Relaxed structures from a DFT study of an adlayer of atomic B on Co(0001)

They can include metastable forms and reference structures, such as a clean host or a free molecule. Learned potentials proposed many of the starting structures, and made any amorphous part.

A slab (B14Co64, net moment 97.2 μB), relaxed in rev-vdW-DF2 with the first 32 atoms held:
78
Lattice="9.913 0 0 -4.9565 8.5849 0 0 0 22.5" pbc="T T F"
Co 0 1.431 6
Co 2.478 1.431 6
Co 4.957 1.431 6
Co 7.435 1.431 6
Co -1.239 3.577 6
Co 1.239 3.577 6
Co 3.717 3.577 6
Co 6.196 3.577 6
Co -2.478 5.723 6
Co 0 5.723 6
Co 2.478 5.723 6
Co 4.957 5.723 6
Co -3.717 7.87 6
Co -1.239 7.87 6
Co 1.239 7.87 6
Co 3.717 7.87 6
Co 1.239 0.715 8.001
Co 3.717 0.715 8.001
Co 6.196 0.715 8.001
Co 8.674 0.715 8.001
Co 0 2.862 8.001
Co 2.478 2.862 8.001
Co 4.957 2.862 8.001
Co 7.435 2.862 8.001
Co -1.239 5.008 8.001
Co 1.239 5.008 8.001
Co 3.717 5.008 8.001
Co 6.196 5.008 8.001
Co -2.478 7.154 8.001
Co 0 7.154 8.001
Co 2.478 7.154 8.001
Co 4.957 7.154 8.001
Co -0.013 1.385 9.979
Co 2.457 1.439 10.037
Co 4.944 1.385 9.979
Co 7.414 1.439 10.037
Co -1.272 3.597 9.983
Co 1.284 3.612 9.99
Co 3.684 3.597 9.983
Co 6.241 3.612 9.99
Co -3.74 7.887 10.009
Co -1.237 7.862 10.03
Co 1.216 7.886 10.009
Co 3.719 7.862 10.03
Co -2.47 5.722 10.051
Co 0.023 5.724 10.059
Co 2.487 5.722 10.051
Co 4.98 5.724 10.059
Co 0.025 2.855 11.754
Co 4.982 2.855 11.754
Co -2.527 7.188 11.945
Co 2.429 7.188 11.945
Co 3.626 0.707 12.046
Co 8.582 0.707 12.046
Co -1.146 4.982 12.043
Co 3.811 4.982 12.043
Co 0.039 7.161 12.031
Co 4.995 7.161 12.031
Co 1.197 0.705 12.076
Co 6.153 0.705 12.076
Co 2.5 2.809 12.139
Co 7.456 2.809 12.139
Co 1.266 5.05 12.182
Co 6.223 5.05 12.183
B 0.964 3.389 13.444
B 5.92 3.389 13.444
B 0.008 1.791 13.47
B 4.965 1.791 13.47
B -0.874 3.39 13.458
B 4.083 3.39 13.457
B -2.215 5.998 13.489
B 2.741 5.998 13.49
B -1.335 7.477 13.534
B 3.622 7.476 13.534
B 4.749 0.117 13.58
B 9.706 0.117 13.58
B -2.405 4.266 13.638
B 2.551 4.266 13.638

A slab (B14Co64, net moment 96 μB), relaxed in rev-vdW-DF2 with the first 32 atoms held:
78
Lattice="9.913 0 0 -4.9565 8.5849 0 0 0 22.5" pbc="T T F"
Co 0 1.431 6
Co 2.478 1.431 6
Co 4.957 1.431 6
Co 7.435 1.431 6
Co -1.239 3.577 6
Co 1.239 3.577 6
Co 3.717 3.577 6
Co 6.196 3.577 6
Co -2.478 5.723 6
Co 0 5.723 6
Co 2.478 5.723 6
Co 4.957 5.723 6
Co -3.717 7.87 6
Co -1.239 7.87 6
Co 1.239 7.87 6
Co 3.717 7.87 6
Co 1.239 0.715 8.001
Co 3.717 0.715 8.001
Co 6.196 0.715 8.001
Co 8.674 0.715 8.001
Co 0 2.862 8.001
Co 2.478 2.862 8.001
Co 4.957 2.862 8.001
Co 7.435 2.862 8.001
Co -1.239 5.008 8.001
Co 1.239 5.008 8.001
Co 3.717 5.008 8.001
Co 6.196 5.008 8.001
Co -2.478 7.154 8.001
Co 0 7.154 8.001
Co 2.478 7.154 8.001
Co 4.957 7.154 8.001
Co 4.899 5.757 9.927
Co 0.004 1.377 9.976
Co 2.479 1.431 10.048
Co 7.432 1.448 10.027
Co -1.273 3.6 10.002
Co 1.287 3.601 9.977
Co 3.718 3.573 10.027
Co -0.016 5.717 10.027
Co 2.473 5.725 10.038
Co -3.714 7.868 10.029
Co 1.22 7.883 9.982
Co 3.715 7.874 10.04
Co 4.95 1.439 10.068
Co 6.209 3.586 10.051
Co -2.477 5.705 10.053
Co -1.254 7.872 10.068
B 5.954 5.153 11.434
Co 0.059 2.826 11.755
Co 6.235 0.664 11.987
Co 3.814 4.965 12.022
Co 0.061 7.149 11.973
Co 5.04 7.087 12.029
Co 2.45 7.171 11.958
Co 1.286 0.668 12.058
Co 3.695 0.731 12.097
Co 8.64 0.703 12.066
Co 2.537 2.846 12.063
Co 7.52 2.817 12.104
Co 5.015 2.944 12.057
Co -1.148 4.958 12.131
Co 1.236 5.046 12.062
Co -2.526 7.04 12.063
Co 6.147 5.011 13.287
B 9.828 0.04 13.538
B 0.165 1.709 13.455
B -0.731 3.272 13.535
B 1.073 3.313 13.453
B 2.401 4.356 13.537
B 2.875 5.952 13.529
B 3.713 7.43 13.529
B 5.374 1.592 13.572
B -1.157 7.341 13.581
B -0.039 8.577 13.551
B 6.204 3.068 13.687
B -2.07 5.927 13.71
B -2.151 4.074 13.84

A slab (B16Co64, net moment 94.8 μB), relaxed in rev-vdW-DF2 with the first 32 atoms held:
80
Lattice="9.913 0 0 -4.9565 8.5849 0 0 0 22.5" pbc="T T F"
Co 0 1.431 6
Co 2.478 1.431 6
Co 4.957 1.431 6
Co 7.435 1.431 6
Co -1.239 3.577 6
Co 1.239 3.577 6
Co 3.717 3.577 6
Co 6.196 3.577 6
Co -2.478 5.723 6
Co 0 5.723 6
Co 2.478 5.723 6
Co 4.957 5.723 6
Co -3.717 7.87 6
Co -1.239 7.87 6
Co 1.239 7.87 6
Co 3.717 7.87 6
Co 1.239 0.715 8.001
Co 3.717 0.715 8.001
Co 6.196 0.715 8.001
Co 8.674 0.715 8.001
Co 0 2.862 8.001
Co 2.478 2.862 8.001
Co 4.957 2.862 8.001
Co 7.435 2.862 8.001
Co -1.239 5.008 8.001
Co 1.239 5.008 8.001
Co 3.717 5.008 8.001
Co 6.196 5.008 8.001
Co -2.478 7.154 8.001
Co 0 7.154 8.001
Co 2.478 7.154 8.001
Co 4.957 7.154 8.001
Co 3.722 3.557 9.884
Co 0.001 1.438 10.032
Co 7.405 1.443 10.026
Co -1.25 3.572 10.034
Co 1.238 3.612 10.026
Co -2.483 5.708 10.032
Co 0.003 5.712 10.019
Co 4.997 5.734 9.958
Co -3.763 7.88 9.981
Co -1.277 7.906 9.993
Co 1.233 7.869 9.997
Co 3.705 7.877 10.021
Co 2.471 1.423 10.067
Co 4.931 1.407 10.066
Co 6.202 3.591 10.07
Co 2.513 5.705 10.098
B 4.075 4.777 11.425
Co 2.576 3.013 11.918
Co -2.561 7.171 11.911
Co -0.064 7.183 11.881
Co 1.189 0.62 12.045
Co 6.205 0.682 12.029
Co 8.641 0.779 11.974
Co 0.05 2.89 12.027
Co 4.882 2.899 11.957
Co -1.216 5.001 12.01
Co 4.898 7.056 11.989
Co 2.469 7.216 12.023
Co 7.473 2.836 12.075
Co 1.21 5.149 12.145
Co 6.092 5.013 12.268
Co 3.587 0.776 12.377
Co 3.566 4.953 13.241
B 1.632 2.104 13.364
B 5.209 1.7 13.523
B 6.001 3.247 13.525
B -2.278 6.012 13.492
B -1.384 7.492 13.492
B 4.551 8.374 13.549
B 0.109 1.363 13.636
B -1.021 3.549 13.649
B 1.841 3.844 13.599
B 1.021 7.291 13.626
B 7.397 4.302 13.686
B 3.783 6.9 13.688
B -0.033 8.578 13.706
B 2.185 6.178 13.816
B 0.435 2.995 14.161

A slab (B16Co64, net moment 96 μB), relaxed in rev-vdW-DF2 with the first 32 atoms held:
80
Lattice="9.913 0 0 -4.9565 8.5849 0 0 0 22.5" pbc="T T F"
Co 0 1.431 6
Co 2.478 1.431 6
Co 4.957 1.431 6
Co 7.435 1.431 6
Co -1.239 3.577 6
Co 1.239 3.577 6
Co 3.717 3.577 6
Co 6.196 3.577 6
Co -2.478 5.723 6
Co 0 5.723 6
Co 2.478 5.723 6
Co 4.957 5.723 6
Co -3.717 7.87 6
Co -1.239 7.87 6
Co 1.239 7.87 6
Co 3.717 7.87 6
Co 1.239 0.715 8.001
Co 3.717 0.715 8.001
Co 6.196 0.715 8.001
Co 8.674 0.715 8.001
Co 0 2.862 8.001
Co 2.478 2.862 8.001
Co 4.957 2.862 8.001
Co 7.435 2.862 8.001
Co -1.239 5.008 8.001
Co 1.239 5.008 8.001
Co 3.717 5.008 8.001
Co 6.196 5.008 8.001
Co -2.478 7.154 8.001
Co 0 7.154 8.001
Co 2.478 7.154 8.001
Co 4.957 7.154 8.001
Co 0.002 1.392 9.99
Co 4.958 1.392 9.99
Co -1.274 3.598 9.993
Co 1.273 3.595 9.99
Co 3.682 3.598 9.993
Co 6.231 3.595 9.99
Co -2.476 5.685 9.99
Co 2.48 5.685 9.99
Co -3.753 7.89 9.993
Co -1.205 7.887 9.99
Co 1.204 7.89 9.993
Co 3.752 7.888 9.991
Co 2.476 1.432 10.088
Co 7.432 1.432 10.088
Co -0.003 5.725 10.088
Co 4.954 5.725 10.088
Co -0.002 2.863 11.777
Co 4.953 2.863 11.777
Co -2.481 7.157 11.777
Co 2.475 7.156 11.778
Co 1.265 0.73 12.147
Co 3.698 0.727 12.11
Co 6.221 0.731 12.149
Co 8.655 0.727 12.111
Co 2.478 2.832 12.147
Co 7.435 2.833 12.147
Co -1.213 5.023 12.15
Co 1.22 5.02 12.109
Co 3.743 5.022 12.148
Co 6.176 5.019 12.11
Co 0.001 7.125 12.147
Co 4.956 7.125 12.149
B -0.019 1.796 13.468
B 4.934 1.795 13.467
B -0.93 3.396 13.483
B 0.912 3.415 13.467
B 4.025 3.395 13.483
B 5.869 3.413 13.466
B -2.5 6.088 13.467
B 2.459 6.088 13.467
B -3.408 7.69 13.484
B -1.566 7.706 13.467
B 1.549 7.69 13.484
B 3.39 7.707 13.468
B 4.946 0.005 13.652
B 9.903 0.007 13.652
B 2.467 4.299 13.652
B 7.423 4.298 13.651

A slab (B16Co64, net moment 94.5 μB), relaxed in rev-vdW-DF2 with the first 32 atoms held:
80
Lattice="9.913 0 0 -4.9565 8.5849 0 0 0 22.5" pbc="T T F"
Co 0 1.431 6
Co 2.478 1.431 6
Co 4.957 1.431 6
Co 7.435 1.431 6
Co -1.239 3.577 6
Co 1.239 3.577 6
Co 3.717 3.577 6
Co 6.196 3.577 6
Co -2.478 5.723 6
Co 0 5.723 6
Co 2.478 5.723 6
Co 4.957 5.723 6
Co -3.717 7.87 6
Co -1.239 7.87 6
Co 1.239 7.87 6
Co 3.717 7.87 6
Co 1.239 0.715 8.001
Co 3.717 0.715 8.001
Co 6.196 0.715 8.001
Co 8.674 0.715 8.001
Co 0 2.862 8.001
Co 2.478 2.862 8.001
Co 4.957 2.862 8.001
Co 7.435 2.862 8.001
Co -1.239 5.008 8.001
Co 1.239 5.008 8.001
Co 3.717 5.008 8.001
Co 6.196 5.008 8.001
Co -2.478 7.154 8.001
Co 0 7.154 8.001
Co 2.478 7.154 8.001
Co 4.957 7.154 8.001
Co 3.697 3.545 9.936
Co 0.045 1.46 9.988
Co 7.397 1.451 9.999
Co -1.236 3.567 10.022
Co 6.199 3.594 10.048
Co -2.478 5.703 10.038
Co -0.014 5.728 10.007
Co 2.504 5.692 9.983
Co 4.98 5.74 9.962
Co -3.736 7.853 9.964
Co 1.217 7.88 10.014
Co 3.737 7.886 9.996
Co 2.502 1.43 10.094
Co 4.947 1.422 10.071
Co 1.242 3.573 10.077
Co -1.235 7.891 10.062
B 3.933 4.859 11.43
Co 8.693 0.895 11.877
Co 2.492 7.096 11.876
Co -2.555 7.157 11.922
Co 1.157 0.6 11.954
Co 4.868 2.949 11.958
Co 7.444 2.899 12.039
Co -1.233 4.972 12.011
Co 1.207 5.082 11.953
Co 6.257 0.691 12.103
Co 0.026 2.89 12.12
Co 6.056 5.057 12.142
Co 0.023 7.128 12.056
Co 4.868 7.12 12.093
Co 2.523 3.082 12.156
Co 3.665 0.741 12.371
B 7.761 0.109 13.345
B 2.184 1.528 13.298
Co 3.695 5.16 13.277
B 5.153 1.757 13.498
B 6.05 3.252 13.542
B -2.184 6 13.523
B -1.412 7.537 13.486
B 9.456 0 13.583
B 7.295 4.385 13.573
B 0.466 1.376 13.722
B 1.947 6.018 13.737
B 1.514 7.658 13.714
B 0.011 8.57 13.71
B 1.787 4.348 13.765
B 3.359 7.142 13.778
B 1.252 2.827 13.893

A slab (B20Co64, net moment 94.1 μB), relaxed in rev-vdW-DF2 with the first 32 atoms held:
84
Lattice="9.913 0 0 -4.9565 8.5849 0 0 0 22.5" pbc="T T F"
Co 0 1.431 6
Co 2.478 1.431 6
Co 4.957 1.431 6
Co 7.435 1.431 6
Co -1.239 3.577 6
Co 1.239 3.577 6
Co 3.717 3.577 6
Co 6.196 3.577 6
Co -2.478 5.723 6
Co 0 5.723 6
Co 2.478 5.723 6
Co 4.957 5.723 6
Co -3.717 7.87 6
Co -1.239 7.87 6
Co 1.239 7.87 6
Co 3.717 7.87 6
Co 1.239 0.715 8.001
Co 3.717 0.715 8.001
Co 6.196 0.715 8.001
Co 8.674 0.715 8.001
Co 0 2.862 8.001
Co 2.478 2.862 8.001
Co 4.957 2.862 8.001
Co 7.435 2.862 8.001
Co -1.239 5.008 8.001
Co 1.239 5.008 8.001
Co 3.717 5.008 8.001
Co 6.196 5.008 8.001
Co -2.478 7.154 8.001
Co 0 7.154 8.001
Co 2.478 7.154 8.001
Co 4.957 7.154 8.001
Co 3.693 3.561 9.91
Co 2.49 5.72 9.924
Co 4.952 5.742 9.947
Co 1.233 3.536 9.998
Co 6.217 3.566 10.024
Co -2.479 5.684 9.964
Co -0.042 5.756 10.018
Co -3.755 7.903 10.004
Co -1.177 7.904 9.995
Co 1.221 7.862 10.004
Co 3.717 7.904 10.021
Co 0.017 1.414 10.135
Co 4.967 1.418 10.064
Co 7.455 1.45 10.076
Co -1.254 3.561 10.088
Co 2.489 1.398 10.177
B 3.778 4.944 11.408
Co 1.271 5.058 11.829
Co -2.437 7.16 11.752
Co 4.851 2.991 11.893
Co 2.451 7.077 11.899
Co 6.274 0.647 12.015
Co 2.567 3.002 12.008
Co 6.079 5.039 11.957
Co 4.891 7.131 11.999
Co 8.687 0.721 12.146
Co 0.006 2.883 12.089
Co -1.276 5.035 12.114
Co 7.356 2.852 12.223
Co 3.847 0.748 12.313
Co 1.416 0.65 12.511
Co 3.686 5.197 13.33
Co -0.163 6.915 13.253
B 5.34 1.955 13.498
B 1.551 2.358 13.547
B -1.95 7.902 13.523
B 5.704 3.664 13.589
B 0.204 4.876 13.565
B 1.712 5.963 13.622
B -2.296 6.185 13.575
B -3.622 7.436 13.644
B 0.019 1.574 13.743
B -1.19 3.666 13.681
B 1.803 4.088 13.656
B 1.621 7.78 13.703
B 5.275 0.302 13.758
B 7.242 4.459 13.766
B 3.268 7.287 13.774
B 4.793 8.431 13.781
B 5.861 5.436 14.012
B 4.803 6.761 14.195
B 0.304 3.236 14.253

A slab (B20Co64, net moment 93.7 μB), relaxed in rev-vdW-DF2 with the first 32 atoms held:
84
Lattice="9.913 0 0 -4.9565 8.5849 0 0 0 22.5" pbc="T T F"
Co 0 1.431 6
Co 2.478 1.431 6
Co 4.957 1.431 6
Co 7.435 1.431 6
Co -1.239 3.577 6
Co 1.239 3.577 6
Co 3.717 3.577 6
Co 6.196 3.577 6
Co -2.478 5.723 6
Co 0 5.723 6
Co 2.478 5.723 6
Co 4.957 5.723 6
Co -3.717 7.87 6
Co -1.239 7.87 6
Co 1.239 7.87 6
Co 3.717 7.87 6
Co 1.239 0.715 8.001
Co 3.717 0.715 8.001
Co 6.196 0.715 8.001
Co 8.674 0.715 8.001
Co 0 2.862 8.001
Co 2.478 2.862 8.001
Co 4.957 2.862 8.001
Co 7.435 2.862 8.001
Co -1.239 5.008 8.001
Co 1.239 5.008 8.001
Co 3.717 5.008 8.001
Co 6.196 5.008 8.001
Co -2.478 7.154 8.001
Co 0 7.154 8.001
Co 2.478 7.154 8.001
Co 4.957 7.154 8.001
Co 3.714 3.568 9.916
Co 2.501 5.735 9.911
Co 0.039 1.439 10.029
Co 4.994 1.396 10.011
Co 1.235 3.558 9.988
Co 6.212 3.571 10.037
Co -2.508 5.692 9.989
Co 4.956 5.738 9.958
Co -0.062 5.752 10.045
Co -3.719 7.905 10.022
Co -1.219 7.87 10.03
Co 3.729 7.889 10.008
Co 2.486 1.436 10.07
Co 7.417 1.42 10.077
Co -1.262 3.559 10.075
Co 1.214 7.846 10.111
B 3.743 4.958 11.412
Co 1.296 5.053 11.802
Co 4.87 2.876 11.878
Co -2.472 7.087 11.893
Co 3.774 0.728 12.027
Co 8.747 0.801 11.996
Co 2.558 3.012 11.99
Co 6.022 4.987 12.03
Co 2.562 7.024 11.966
Co 4.999 7.155 11.991
Co 7.354 2.841 12.143
Co -0.011 2.918 12.064
Co -1.393 5.004 12.065
Co 6.267 0.617 12.273
Co 1.363 0.739 12.272
Co -0.071 6.935 12.758
B 0.1 4.827 13.443
Co 3.69 5.07 13.357
B 2.832 8.568 13.423
B 5.042 1.796 13.547
B 1.5 2.352 13.501
B -1.864 8.03 13.488
B 1.698 4.057 13.635
B 1.734 5.9 13.646
B -3.58 7.662 13.557
B 4.738 0.141 13.723
B 0.079 1.463 13.723
B -1.306 3.799 13.743
B 7.016 4.221 13.68
B 5.274 3.474 13.761
B 1.494 7.639 13.77
B 4.603 8.365 13.766
B 3.207 7.012 13.985
B 5.612 5.074 14.14
B 4.979 6.633 14.108
B 0.181 3.169 14.19

A slab (B20Co64, net moment 94.9 μB), relaxed in rev-vdW-DF2 with the first 32 atoms held:
84
Lattice="9.913 0 0 -4.9565 8.5849 0 0 0 22.5" pbc="T T F"
Co 0 1.431 6
Co 2.478 1.431 6
Co 4.957 1.431 6
Co 7.435 1.431 6
Co -1.239 3.577 6
Co 1.239 3.577 6
Co 3.717 3.577 6
Co 6.196 3.577 6
Co -2.478 5.723 6
Co 0 5.723 6
Co 2.478 5.723 6
Co 4.957 5.723 6
Co -3.717 7.87 6
Co -1.239 7.87 6
Co 1.239 7.87 6
Co 3.717 7.87 6
Co 1.239 0.715 8.001
Co 3.717 0.715 8.001
Co 6.196 0.715 8.001
Co 8.674 0.715 8.001
Co 0 2.862 8.001
Co 2.478 2.862 8.001
Co 4.957 2.862 8.001
Co 7.435 2.862 8.001
Co -1.239 5.008 8.001
Co 1.239 5.008 8.001
Co 3.717 5.008 8.001
Co 6.196 5.008 8.001
Co -2.478 7.154 8.001
Co 0 7.154 8.001
Co 2.478 7.154 8.001
Co 4.957 7.154 8.001
Co 3.707 3.573 9.902
Co 2.51 5.747 9.894
Co 5.003 1.394 9.991
Co 1.233 3.543 9.965
Co 6.215 3.555 9.998
Co -2.524 5.718 9.995
Co -0.057 5.731 10.032
Co 4.934 5.763 9.97
Co -1.21 7.851 10.039
Co 0.021 1.434 10.087
Co 2.492 1.421 10.081
Co 7.455 1.428 10.088
Co -1.283 3.573 10.061
Co 1.227 7.833 10.078
Co -3.723 7.904 10.086
Co 3.746 7.902 10.064
B 3.697 4.95 11.428
Co 4.845 2.872 11.847
Co 1.361 5.033 11.758
Co 5.936 4.953 11.935
Co 3.825 0.71 11.987
Co -0.024 2.981 12.024
Co 2.559 2.99 11.979
Co -1.417 5.036 12.043
Co 2.577 7.038 11.984
Co -2.449 7.142 11.961
Co 6.298 0.615 12.082
Co 8.697 0.79 12.141
Co 7.33 2.839 12.16
Co 5.006 7.149 12.206
Co 1.399 0.813 12.311
Co -0.016 6.994 12.408
B 0.087 4.866 13.406
Co 3.568 5.008 13.373
B 5.189 1.739 13.462
B 1.474 2.412 13.498
B -3.406 6.101 13.499
B -0.077 1.711 13.625
B 1.702 4.071 13.609
B 1.505 5.871 13.623
B 3.485 7.966 13.559
B -1.624 8.132 13.558
B 0.092 0.032 13.706
B 4.979 0.081 13.718
B 5.496 3.341 13.73
B -1.303 3.842 13.717
B 7.005 4.293 13.727
B 1.484 7.673 13.706
B -3.303 7.797 13.719
B 5.471 4.942 14.08
B 0.203 3.276 14.196
B 2.783 6.686 14.223
